Relaxed structures from a DFT study of one Fe atom on free-standing graphene with a Stone-Wales defect

They can include metastable forms and reference structures, such as a clean host or a free molecule. Learned potentials proposed many of the starting structures, and made any amorphous part.

A slab (C72Fe, net moment 2 μB), relaxed in r2SCAN+rVV10:
73
Lattice="14.7285 0 0 -7.3642 12.7552 0 0 0 14" pbc="T T F"
C 6.639 10.08 5.891
C 5.412 10.786 5.896
C 6.697 8.711 6.007
C 4.198 10.163 6.03
C 5.469 8.046 6.13
C 4.231 8.764 6.14
C 7.725 10.927 6.094
C 5.619 12.161 6.066
C 7.955 8.094 6.19
C 3.026 10.944 6.227
C 7.067 12.229 6.201
C 7.992 6.687 6.348
C 9.13 8.894 6.291
C -5.683 10.352 6.311
C 11.804 0.258 6.374
C 6.767 5.986 6.445
C 5.516 6.677 6.396
C 3.02 8.122 6.405
C 1.787 10.271 6.373
C 3.121 12.351 6.35
C 9.256 0.324 6.494
C 11.81 1.713 6.534
C 9.228 5.996 6.467
C 10.426 6.746 6.504
C -4.354 8.186 6.45
C -3.147 8.919 6.539
C 1.794 8.861 6.456
C 0.567 10.995 6.497
C 0.616 12.405 6.542
C 9.286 1.741 6.564
C 10.545 2.429 6.567
C 8.045 2.457 6.645
C 8.033 3.873 6.608
C 10.506 3.86 6.598
C 6.795 4.587 6.629
C 9.262 4.574 6.551
C -3.066 6.036 6.641
C -1.905 8.203 6.625
C 0.567 8.186 6.629
C -0.672 8.9 6.608
C -0.684 10.314 6.568
C -3.19 10.353 6.569
C -1.926 11.033 6.619
C -4.45 11.081 6.552
C 6.745 0.365 6.675
C 6.794 1.775 6.734
C 13.041 2.442 6.734
C 11.713 4.596 6.678
C 4.302 6.028 6.66
C 3.063 6.745 6.66
C -1.869 6.781 6.706
C -1.895 12.444 6.71
C 0.316 0.541 6.776
C -1.77 3.891 6.821
C 5.569 3.91 6.824
C 0.594 6.786 6.815
C -4.436 12.51 6.791
C 4.231 0.41 6.858
C 5.575 2.497 6.879
C 4.346 4.649 6.903
C -0.633 6.086 6.858
C 1.845 6.093 6.897
C 1.763 0.611 6.98
C -0.361 1.838 6.962
C 4.334 1.823 7.008
C -0.597 4.677 6.984
C 3.132 4.001 7.144
C 1.89 4.718 7.138
C 1.945 1.964 7.246
C 3.167 2.599 7.205
C 0.721 2.676 7.25
C 0.657 4.047 7.196
Fe 13.208 0.3 8.109

A slab (C72Fe, net moment 2 μB), relaxed in r2SCAN+rVV10:
73
Lattice="14.7285 0 0 -7.3642 12.7552 0 0 0 14" pbc="T T F"
C 1.229 0.066 5.87
C 7.928 11.669 5.864
C 1.962 0.548 7.004
C 7.872 10.783 6.989
Fe 14.585 0.083 7.244
C -5.57 10.246 7.401
C -4.295 12.456 7.413
C 1.881 1.901 7.474
C 6.657 10.175 7.452
C -4.351 11.015 7.455
C -0.598 1.865 7.574
C 0.619 2.574 7.601
C 5.443 10.931 7.581
C 5.449 12.34 7.562
C 11.646 0.336 7.738
C 4.275 0.384 7.708
C 12.895 2.499 7.745
C 9.169 8.859 7.691
C -3.129 10.309 7.702
C 4.289 1.806 7.823
C 11.658 1.772 7.79
C 3.072 2.541 7.809
C 0.602 3.962 7.842
C 7.944 8.136 7.802
C -4.33 8.164 7.823
C 6.699 8.823 7.786
C -3.116 8.888 7.81
C 4.233 10.251 7.824
C -1.892 11.009 7.816
C -1.872 12.422 7.835
C 6.723 0.37 7.932
C 9.181 0.361 7.92
C 9.195 1.775 7.942
C 10.437 2.476 7.901
C -1.855 3.921 7.859
C 10.424 3.903 7.941
C -0.638 4.643 7.905
C 11.642 4.622 7.921
C -3.096 6.042 7.94
C 10.405 6.746 7.921
C -1.887 8.18 7.92
C -0.664 10.298 7.922
C 3.023 10.984 7.893
C 0.583 12.414 7.943
C 3.04 12.4 7.851
C 6.736 1.785 7.975
C 5.508 2.498 7.977
C 7.968 2.487 7.998
C 3.055 3.941 8.008
C 7.964 3.904 8.029
C 9.194 4.61 7.993
C 1.825 4.651 7.989
C 9.186 6.028 7.964
C -0.648 6.057 7.985
C 7.954 6.734 7.961
C -1.878 6.763 7.956
C 0.576 6.761 8.04
C 5.478 8.138 7.99
C 0.568 8.175 8.03
C 4.249 8.848 7.973
C -0.66 8.883 7.958
C 1.797 8.875 8.035
C 1.794 10.286 7.978
C 0.568 10.999 7.955
C 5.506 3.913 8.073
C 4.278 4.628 8.104
C 6.736 4.614 8.079
C 4.267 6.04 8.136
C 6.728 6.029 8.063
C 1.81 6.055 8.078
C 3.037 6.75 8.122
C 5.495 6.735 8.094
C 3.025 8.16 8.07

A slab (C72Fe), relaxed in r2SCAN+rVV10:
73
Lattice="14.7285 0 0 -7.3642 12.7552 0 0 0 14" pbc="T T F"
Fe 13.826 0.52 5.945
C 0.932 0.225 5.981
C 7.635 11.834 5.979
C 1.991 0.596 6.789
C 7.843 10.731 6.787
C -0.563 1.923 7.031
C 5.417 12.281 7.031
C -5.578 10.23 7.093
C -4.35 11.015 7.114
C -4.285 12.47 7.094
C 11.628 0.323 7.263
C 11.664 1.769 7.295
C 1.91 1.904 7.296
C 12.898 2.524 7.264
C 0.645 2.568 7.346
C 6.67 10.148 7.295
C 5.462 10.912 7.345
C -3.127 10.308 7.386
C 4.285 0.384 7.455
C 10.44 2.476 7.49
C -1.85 3.927 7.507
C -3.108 8.885 7.52
C 9.174 8.851 7.454
C -1.885 11.004 7.52
C 3.038 12.393 7.506
C 9.185 0.357 7.591
C 9.204 1.774 7.589
C 10.43 3.897 7.589
C 11.647 4.621 7.592
C -4.322 8.159 7.56
C -1.864 12.418 7.56
C 6.731 0.365 7.665
C 4.3 1.799 7.653
C 6.748 1.78 7.735
C 3.09 2.54 7.682
C 7.978 2.483 7.718
C 0.611 3.942 7.681
C -0.628 4.637 7.663
C 9.202 4.603 7.718
C -3.088 6.039 7.661
C 9.196 6.021 7.734
C 10.413 6.743 7.665
C -1.869 6.758 7.7
C 7.956 8.131 7.652
C -1.879 8.177 7.656
C 6.71 8.808 7.682
C -0.65 8.878 7.718
C -0.657 10.293 7.656
C 4.255 10.254 7.68
C 0.577 10.994 7.7
C 3.035 10.98 7.661
C 0.59 12.409 7.661
C 5.522 2.491 7.802
C 7.975 3.899 7.787
C -0.639 6.05 7.77
C 7.967 6.727 7.801
C 0.576 8.17 7.848
C 1.805 10.284 7.769
C 3.066 3.932 7.911
C 5.519 3.904 7.936
C 1.829 4.636 7.888
C 6.749 4.607 7.914
C 6.742 6.023 7.935
C 0.584 6.754 7.88
C 5.492 8.133 7.911
C 1.807 8.872 7.88
C 4.264 8.853 7.887
C 4.291 4.621 8.009
C 1.815 6.046 7.967
C 3.045 6.745 8.032
C 5.507 6.728 8.008
C 3.036 8.159 7.966
C 4.278 6.033 8.055

A slab (C72Fe), relaxed in r2SCAN+rVV10:
73
Lattice="14.7285 0 0 -7.3642 12.7552 0 0 0 14" pbc="T T F"
C 6.647 10.073 5.892
C 5.42 10.779 5.897
C 6.705 8.704 6.011
C 4.206 10.157 6.034
C 5.476 8.039 6.136
C 4.239 8.757 6.146
C 7.733 10.921 6.095
C 5.627 12.155 6.065
C 7.963 8.088 6.194
C 3.033 10.938 6.23
C 7.075 12.222 6.199
C 9.138 8.888 6.294
C -5.675 10.345 6.312
C 11.812 0.251 6.374
C 5.524 6.671 6.404
C 7.999 6.681 6.353
C 3.028 8.116 6.412
C 1.795 10.265 6.377
C 3.129 12.345 6.351
C 9.263 0.318 6.496
C 11.818 1.707 6.535
C 6.775 5.98 6.451
C 9.236 5.989 6.471
C 10.434 6.739 6.508
C -4.346 8.18 6.453
C -3.139 8.912 6.542
C 1.802 8.854 6.462
C 0.575 10.989 6.5
C 0.624 12.399 6.545
C 9.293 1.734 6.567
C 10.552 2.422 6.57
C 8.053 2.45 6.648
C 8.04 3.867 6.613
C 10.514 3.854 6.601
C 6.803 4.58 6.635
C 9.27 4.567 6.555
C -3.059 6.029 6.644
C -1.897 8.197 6.629
C 0.575 8.179 6.635
C -0.664 8.894 6.612
C -3.182 10.347 6.57
C -0.676 10.308 6.571
C -1.919 11.027 6.621
C -4.442 11.075 6.552
C 6.752 0.358 6.677
C 6.802 1.769 6.737
C 13.049 2.435 6.735
C 11.721 4.589 6.681
C 4.31 6.022 6.668
C 3.071 6.739 6.668
C -1.861 6.775 6.71
C -1.887 12.438 6.712
C 0.324 0.536 6.773
C -1.762 3.885 6.825
C 5.577 3.904 6.83
C 0.602 6.78 6.821
C -4.428 12.504 6.791
C 4.239 0.404 6.86
C 5.583 2.491 6.883
C 4.354 4.642 6.91
C -0.626 6.08 6.864
C 1.853 6.087 6.904
C 1.771 0.605 6.979
C -0.353 1.831 6.962
C 4.341 1.817 7.011
C -0.589 4.671 6.989
C 1.898 4.712 7.145
C 1.952 1.958 7.248
C 3.175 2.593 7.209
C 0.665 4.04 7.2
C 3.14 3.994 7.15
C 0.729 2.669 7.252
Fe 13.215 0.293 8.108

A slab (C72Fe, net moment 2 μB), relaxed in r2SCAN+rVV10:
73
Lattice="14.7285 0 0 -7.3642 12.7552 0 0 0 14" pbc="T T F"
C 7.075 12.257 6.038
C 6.634 10.074 6.057
C 5.405 10.783 6.057
C 7.737 10.93 6.059
C 5.595 12.166 6.059
C 6.694 8.702 6.203
C 4.187 10.149 6.202
C 11.777 0.266 6.284
C 5.469 8.044 6.345
C 7.952 8.082 6.3
C 4.229 8.76 6.345
C 9.135 8.88 6.327
C -5.66 10.334 6.284
C 3.021 10.929 6.3
C 3.12 12.352 6.327
C 9.246 0.317 6.473
C 9.275 1.728 6.543
C 11.796 1.687 6.506
C 9.225 5.978 6.524
C 7.987 6.675 6.452
C 10.424 6.725 6.538
C -4.351 8.168 6.473
C -3.143 8.898 6.543
C 1.785 10.256 6.452
C 0.562 10.98 6.524
C -4.439 11.061 6.507
C 0.61 12.392 6.539
C 8.033 2.443 6.646
C 10.536 2.41 6.552
C 10.498 3.842 6.61
C 8.024 3.858 6.647
C 9.256 4.557 6.589
C 6.763 5.977 6.572
C 5.513 6.669 6.566
C 3.016 8.11 6.566
C -1.903 8.18 6.646
C 1.792 8.847 6.572
C -0.673 8.879 6.647
C -3.184 10.331 6.552
C -0.684 10.296 6.589
C -1.925 11.014 6.611
C 6.739 0.349 6.661
C 6.786 1.76 6.731
C 6.789 4.571 6.707
C 11.707 4.571 6.689
C -3.069 6.011 6.66
C -1.871 6.758 6.73
C 0.562 8.166 6.707
C -1.897 12.426 6.69
C 4.226 0.391 6.829
C 0.286 0.497 6.801
C 13.034 2.404 6.75
C -1.777 3.856 6.829
C 4.295 6.012 6.79
C 3.057 6.727 6.79
C -4.437 12.491 6.751
C 5.566 2.478 6.891
C 5.562 3.891 6.879
C -0.64 6.061 6.89
C 0.586 6.763 6.879
C 1.759 0.576 6.961
C -0.383 1.812 6.96
C 4.324 1.8 6.999
C -0.606 4.646 6.998
C 4.335 4.625 6.974
C 1.835 6.068 6.974
C 1.932 1.925 7.228
C 0.699 2.637 7.228
C 3.153 2.565 7.199
C 0.643 4.014 7.199
C 3.118 3.969 7.172
C 1.876 4.686 7.172
Fe 6.733 11.667 7.962

A slab (C72Fe), relaxed in r2SCAN+rVV10:
73
Lattice="14.7285 0 0 -7.3642 12.7552 0 0 0 14" pbc="T T F"
C 7.663 11.819 5.88
Fe 13.861 0.502 6.19
C 0.864 0.07 6.536
C 7.868 10.731 6.82
C -5.57 10.239 7.207
C 5.44 12.324 7.247
C 1.933 0.515 7.255
C -0.574 1.913 7.27
C -4.336 11.01 7.302
C 6.694 10.177 7.376
C -4.281 12.444 7.391
C 11.631 0.344 7.461
C 11.66 1.78 7.495
C 12.895 2.531 7.461
C -3.112 10.304 7.543
C 5.487 10.932 7.464
C 1.874 1.865 7.637
C 0.623 2.554 7.623
C 9.177 8.858 7.562
C 4.289 0.375 7.683
C 9.189 0.365 7.746
C 10.436 2.485 7.667
C -1.85 3.937 7.684
C 10.428 3.906 7.748
C 7.96 8.135 7.727
C -4.32 8.167 7.685
C 6.723 8.821 7.738
C -3.098 8.885 7.655
C -1.874 11.005 7.68
C -1.854 12.418 7.734
C 3.044 12.405 7.659
C 6.737 0.368 7.821
C 9.202 1.78 7.752
C -0.628 4.644 7.833
C 9.201 4.611 7.849
C 11.647 4.631 7.751
C -3.087 6.048 7.805
C 9.196 6.027 7.848
C -1.864 6.764 7.838
C 10.414 6.751 7.792
C -1.87 8.18 7.788
C -0.64 8.882 7.841
C -0.645 10.296 7.792
C 4.27 10.264 7.758
C 0.588 10.999 7.828
C 3.048 10.989 7.772
C 0.597 12.414 7.805
C 4.292 1.792 7.861
C 6.746 1.783 7.887
C 3.077 2.529 7.905
C 7.975 2.488 7.864
C 0.604 3.945 7.879
C 7.973 3.903 7.913
C -0.635 6.058 7.91
C 7.967 6.732 7.882
C 4.274 8.859 7.932
C 1.818 10.29 7.872
C 5.518 2.492 7.956
C 5.516 3.908 8.049
C 1.827 4.64 8.042
C 6.746 4.612 8.013
C 6.742 6.028 8.007
C 0.591 6.761 7.996
C 5.502 8.143 7.951
C 0.587 8.176 7.952
C 3.046 8.165 8.025
C 1.818 8.878 7.964
C 3.062 3.933 8.059
C 4.289 4.626 8.108
C 4.282 6.04 8.12
C 1.821 6.052 8.075
C 5.512 6.737 8.059
C 3.052 6.751 8.102
